Relaxed structures: Cmc21 Si2N2O(010) on R-3m Ba2PCl(10-14)

1 cell of Si2N2O(010) on 1 of Ba2PCl(10-14), with [001] along [1-210]; the film is strained by +3.4% and −4.2% in the plane and −0.6% along its normal. The learned potential PET-MAD placed the film on the substrate, for up to three pairs of terminations. DFT then relaxed up to 6 Å on each side of the interface, with the rest of the substrate held and the rest of the film rigid, and the same atoms of each slab alone.

The interface (14 Ba, 7 Cl, 28 N, 14 O, 7 P and 28 Si atoms), relaxed in r2SCAN+rVV10:
98
Lattice="4.6446 0 0 0 9.1735 0 0 0 53.76" pbc="T T F"
Ba 2.32 2.247 6.89
P 4.64 4.255 7.01
Cl 0.004 8.939 6.992
Ba 2.319 6.428 7.067
Ba 4.641 4.469 10.106
Cl 2.324 2.025 10.154
P 2.32 6.609 10.193
Ba 0 8.75 10.305
Ba 2.322 6.79 13.37
Cl 0 4.354 13.472
P 0 8.941 13.472
Ba 2.322 1.918 13.575
Ba 0 9.142 16.633
P 2.322 2.119 16.736
Cl 2.322 6.706 16.736
Ba 0 4.269 16.838
Ba 2.322 2.32 19.896
P 0 4.47 19.999
Cl 0 9.057 19.999
Ba 2.322 6.621 20.102
Cl 2.32 2.16 23.139
Ba 4.644 4.58 23.115
P 2.324 6.788 23.266
Ba 4.639 8.97 23.426
Ba 2.265 6.828 26.434
P 0.106 0.139 26.61
Cl 0.253 4.018 26.7
Ba 2.259 1.729 28.193
O 0.219 6.543 28.163
Si 4.408 8.186 28.44
N 2.732 4.788 28.626
Si 4.343 5.051 28.566
N 2.767 8.222 28.713
N 0.47 4.436 29.95
N 0.489 8.562 29.984
Si 2.096 4.967 30.17
Si 2.098 8.012 30.214
O 0.051 1.911 30.807
O 2.16 6.476 30.813
Si 4.424 0.322 31.203
Si 4.412 3.487 31.191
N 2.757 3.829 31.324
N 2.77 9.159 31.358
N 0.445 3.872 32.724
N 0.45 9.146 32.747
Si 2.104 0.344 32.903
Si 2.101 3.494 32.889
O 2.375 1.922 33.255
O 0.057 6.5 33.584
Si 4.421 4.921 33.917
Si 4.421 8.079 33.915
N 2.769 4.548 34.075
N 2.77 8.455 34.076
N 0.447 4.546 35.461
N 0.447 8.456 35.46
Si 2.099 4.921 35.621
Si 2.099 8.08 35.62
O 2.377 6.501 35.954
O 0.056 1.913 36.31
Si 4.421 0.334 36.645
Si 4.421 3.492 36.644
N 2.77 3.868 36.804
N 2.769 9.135 36.803
N 0.447 3.869 38.188
N 0.447 9.133 38.189
Si 2.099 0.335 38.35
Si 2.099 3.494 38.349
O 2.377 1.914 38.683
O 0.056 6.5 39.038
Si 4.421 4.921 39.374
Si 4.421 8.079 39.372
N 2.769 4.548 39.532
N 2.77 8.455 39.533
N 0.447 4.546 40.918
N 0.447 8.456 40.917
Si 2.099 4.921 41.078
Si 2.099 8.08 41.077
O 2.377 6.501 41.411
O 0.055 1.914 41.759
Si 4.424 0.335 42.101
Si 4.423 3.493 42.1
N 2.77 3.864 42.253
N 2.771 9.139 42.252
N 0.448 3.856 43.647
N 0.447 9.146 43.648
Si 2.091 0.356 43.782
Si 2.091 3.472 43.782
O 2.402 1.914 44.126
O 4.585 6.501 44.284
Si 4.451 4.941 44.837
Si 4.45 8.062 44.838
N 2.796 4.511 44.974
N 2.796 8.494 44.974
Si 1.961 5.146 46.263
Si 1.96 7.858 46.261
N 0.415 4.761 46.397
N 0.414 8.24 46.398
O 2.621 6.503 46.885

The strained slab of Cmc21 Si2N2O(010) alone (28 N, 14 O and 28 Si atoms), relaxed in r2SCAN+rVV10:
70
Lattice="4.6446 0 0 0 9.1735 0 0 0 32" pbc="T T F"
O 0.296 6.501 6.613
N 2.739 4.759 7.09
N 2.739 8.243 7.09
Si 4.282 5.14 7.227
Si 4.283 7.861 7.227
N 0.475 4.499 8.512
N 0.476 8.503 8.511
Si 2.129 4.941 8.649
Si 2.129 8.061 8.648
O 2.238 6.501 9.201
O 0.09 1.914 9.363
Si 4.418 0.357 9.711
Si 4.418 3.471 9.711
N 2.774 3.856 9.843
N 2.775 9.145 9.844
N 0.453 3.867 11.239
N 0.453 9.133 11.238
Si 2.107 0.335 11.393
Si 2.107 3.493 11.393
O 2.385 1.914 11.738
O 0.061 6.5 12.083
Si 4.425 4.921 12.42
Si 4.425 8.079 12.418
N 2.772 4.548 12.578
N 2.773 8.455 12.579
N 0.45 4.546 13.964
N 0.45 8.456 13.963
Si 2.102 4.921 14.124
Si 2.102 8.08 14.123
O 2.38 6.501 14.457
O 0.059 1.913 14.813
Si 4.425 0.335 15.148
Si 4.425 3.493 15.147
N 2.773 3.868 15.307
N 2.772 9.135 15.306
N 0.45 3.869 16.692
N 0.45 9.133 16.692
Si 2.102 0.335 16.853
Si 2.102 3.494 16.852
O 2.38 1.914 17.186
O 0.059 6.5 17.542
Si 4.425 4.921 17.877
Si 4.425 8.079 17.875
N 2.772 4.548 18.035
N 2.773 8.455 18.036
N 0.45 4.546 19.421
N 0.45 8.456 19.42
Si 2.102 4.921 19.581
Si 2.102 8.08 19.58
O 2.38 6.501 19.914
O 0.058 1.914 20.262
Si 4.427 0.335 20.604
Si 4.427 3.493 20.603
N 2.773 3.864 20.756
N 2.774 9.139 20.755
N 0.451 3.856 22.15
N 0.45 9.146 22.152
Si 2.094 0.356 22.285
Si 2.094 3.472 22.285
O 2.405 1.914 22.629
O 4.588 6.501 22.787
Si 4.454 4.941 23.34
Si 4.453 8.062 23.341
N 2.8 4.511 23.477
N 2.8 8.494 23.477
Si 1.964 5.146 24.766
Si 1.963 7.859 24.764
N 0.419 4.761 24.9
N 0.418 8.24 24.902
O 2.624 6.503 25.388

The interface (14 Ba, 7 Cl, 28 N, 14 O, 7 P and 28 Si atoms), relaxed in r2SCAN+rVV10:
98
Lattice="4.6446 0 0 0 9.1735 0 0 0 53.76" pbc="T T F"
Ba 2.32 2.247 7.198
P 4.64 4.255 7.317
Cl 0.004 8.939 7.3
Ba 2.319 6.428 7.375
Ba 4.641 4.469 10.414
Cl 2.324 2.025 10.462
P 2.32 6.609 10.5
Ba 0 8.75 10.613
Ba 2.322 6.79 13.677
Cl 0 4.354 13.78
P 0 8.941 13.78
Ba 2.322 1.918 13.883
Ba 0 9.142 16.941
P 2.322 2.119 17.043
Cl 2.322 6.706 17.043
Ba 0 4.269 17.146
Ba 2.322 2.32 20.204
P 0 4.47 20.307
Cl 0 9.057 20.307
Ba 2.322 6.621 20.41
Ba 0.014 4.646 23.457
Cl 2.33 2.202 23.56
P 2.339 6.785 23.584
Ba 0.018 8.915 23.614
P 0.103 0.01 26.624
Cl 0.144 4.555 26.751
Ba 2.212 2.177 26.912
Ba 2.466 7.033 26.898
Si 4.254 0.513 28.734
N 2.603 0.257 28.771
N 2.59 4.258 28.761
O 4.562 2.263 28.851
Si 4.143 3.819 29.046
O 2.162 6.849 29.647
Si 1.962 5.235 29.976
Si 1.961 8.496 29.982
N 0.305 4.837 30.138
N 0.301 8.852 30.104
N 2.616 4.917 31.546
Si 4.274 8.459 31.649
N 2.611 8.786 31.555
Si 4.269 5.29 31.69
O 4.577 6.867 31.96
O 2.229 2.272 32.368
Si 1.95 0.686 32.713
Si 1.95 3.849 32.716
N 0.295 0.318 32.865
N 0.297 4.234 32.87
N 2.62 0.318 34.257
N 2.62 4.227 34.256
Si 4.272 0.693 34.418
Si 4.272 3.852 34.417
O 4.55 2.272 34.751
O 2.229 6.858 35.106
Si 1.95 5.279 35.442
Si 1.95 8.438 35.44
N 0.297 4.906 35.6
N 0.298 8.813 35.601
N 2.62 4.904 36.986
N 2.62 8.814 36.985
Si 4.272 5.28 37.146
Si 4.272 8.439 37.145
O 4.55 6.859 37.479
O 2.229 2.272 37.835
Si 1.95 0.693 38.17
Si 1.95 3.851 38.168
N 0.297 0.32 38.328
N 0.298 4.226 38.329
N 2.62 0.318 39.714
N 2.62 4.227 39.713
Si 4.272 0.693 39.874
Si 4.272 3.852 39.874
O 4.55 2.272 40.208
O 2.229 6.858 40.563
Si 1.95 5.279 40.898
Si 1.95 8.438 40.897
N 0.297 4.906 41.056
N 0.298 8.813 41.058
N 2.62 4.901 42.44
N 2.622 8.817 42.438
Si 4.275 5.269 42.608
Si 4.276 8.447 42.607
O 4.546 6.858 42.947
O 2.248 2.271 43.328
Si 1.947 0.694 43.623
Si 1.945 3.848 43.621
N 0.295 0.329 43.787
N 0.294 4.213 43.785
N 2.637 0.241 45.156
N 2.635 4.304 45.154
Si 4.286 0.663 45.398
Si 4.284 3.881 45.396
O 4.446 2.272 45.641
Si 1.728 5.355 46.111
Si 1.728 8.364 46.112
O 2.31 6.859 46.273
N 0.255 4.917 46.564
N 0.258 8.806 46.57

The strained slab of Cmc21 Si2N2O(010) alone (28 N, 14 O and 28 Si atoms), relaxed in r2SCAN+rVV10:
70
Lattice="4.6446 0 0 0 9.1735 0 0 0 32" pbc="T T F"
N 2.591 0.295 7.07
N 2.592 4.245 7.068
O 4.619 2.269 7.364
Si 4.052 0.759 7.537
Si 4.052 3.779 7.536
O 2.119 6.856 8.008
Si 1.965 5.249 8.258
Si 1.965 8.463 8.26
N 0.319 4.816 8.505
N 0.319 8.896 8.506
N 2.623 4.91 9.866
N 2.623 8.801 9.867
Si 4.273 5.279 10.036
Si 4.272 8.431 10.037
O 4.581 6.855 10.331
O 2.234 2.269 10.703
Si 1.958 0.682 11.049
Si 1.959 3.856 11.048
N 0.303 0.31 11.218
N 0.304 4.227 11.217
N 2.625 0.314 12.6
N 2.625 4.224 12.599
Si 4.277 0.689 12.76
Si 4.277 3.848 12.759
O 4.555 2.269 13.093
O 2.234 6.855 13.449
Si 1.955 5.276 13.784
Si 1.955 8.434 13.783
N 0.302 4.903 13.942
N 0.303 8.809 13.943
N 2.625 4.901 15.328
N 2.625 8.81 15.327
Si 4.277 5.276 15.489
Si 4.277 8.435 15.488
O 4.555 6.855 15.822
O 2.234 2.268 16.177
Si 1.955 0.689 16.513
Si 1.955 3.847 16.511
N 0.302 0.316 16.671
N 0.303 4.223 16.672
N 2.625 0.314 18.057
N 2.625 4.224 18.056
Si 4.277 0.689 18.217
Si 4.277 3.848 18.216
O 4.555 2.269 18.55
O 2.234 6.855 18.906
Si 1.955 5.276 19.241
Si 1.955 8.434 19.239
N 0.302 4.903 19.399
N 0.303 8.809 19.4
N 2.626 4.897 20.782
N 2.627 8.814 20.781
Si 4.281 5.265 20.95
Si 4.282 8.444 20.95
O 4.551 6.855 21.289
O 2.253 2.267 21.67
Si 1.952 0.69 21.965
Si 1.951 3.844 21.963
N 0.3 0.326 22.129
N 0.3 4.209 22.128
N 2.642 0.237 23.499
N 2.641 4.301 23.497
Si 4.291 0.659 23.741
Si 4.289 3.878 23.738
O 4.452 2.269 23.984
Si 1.733 5.351 24.454
Si 1.733 8.36 24.455
O 2.316 6.855 24.616
N 0.26 4.913 24.907
N 0.263 8.802 24.913
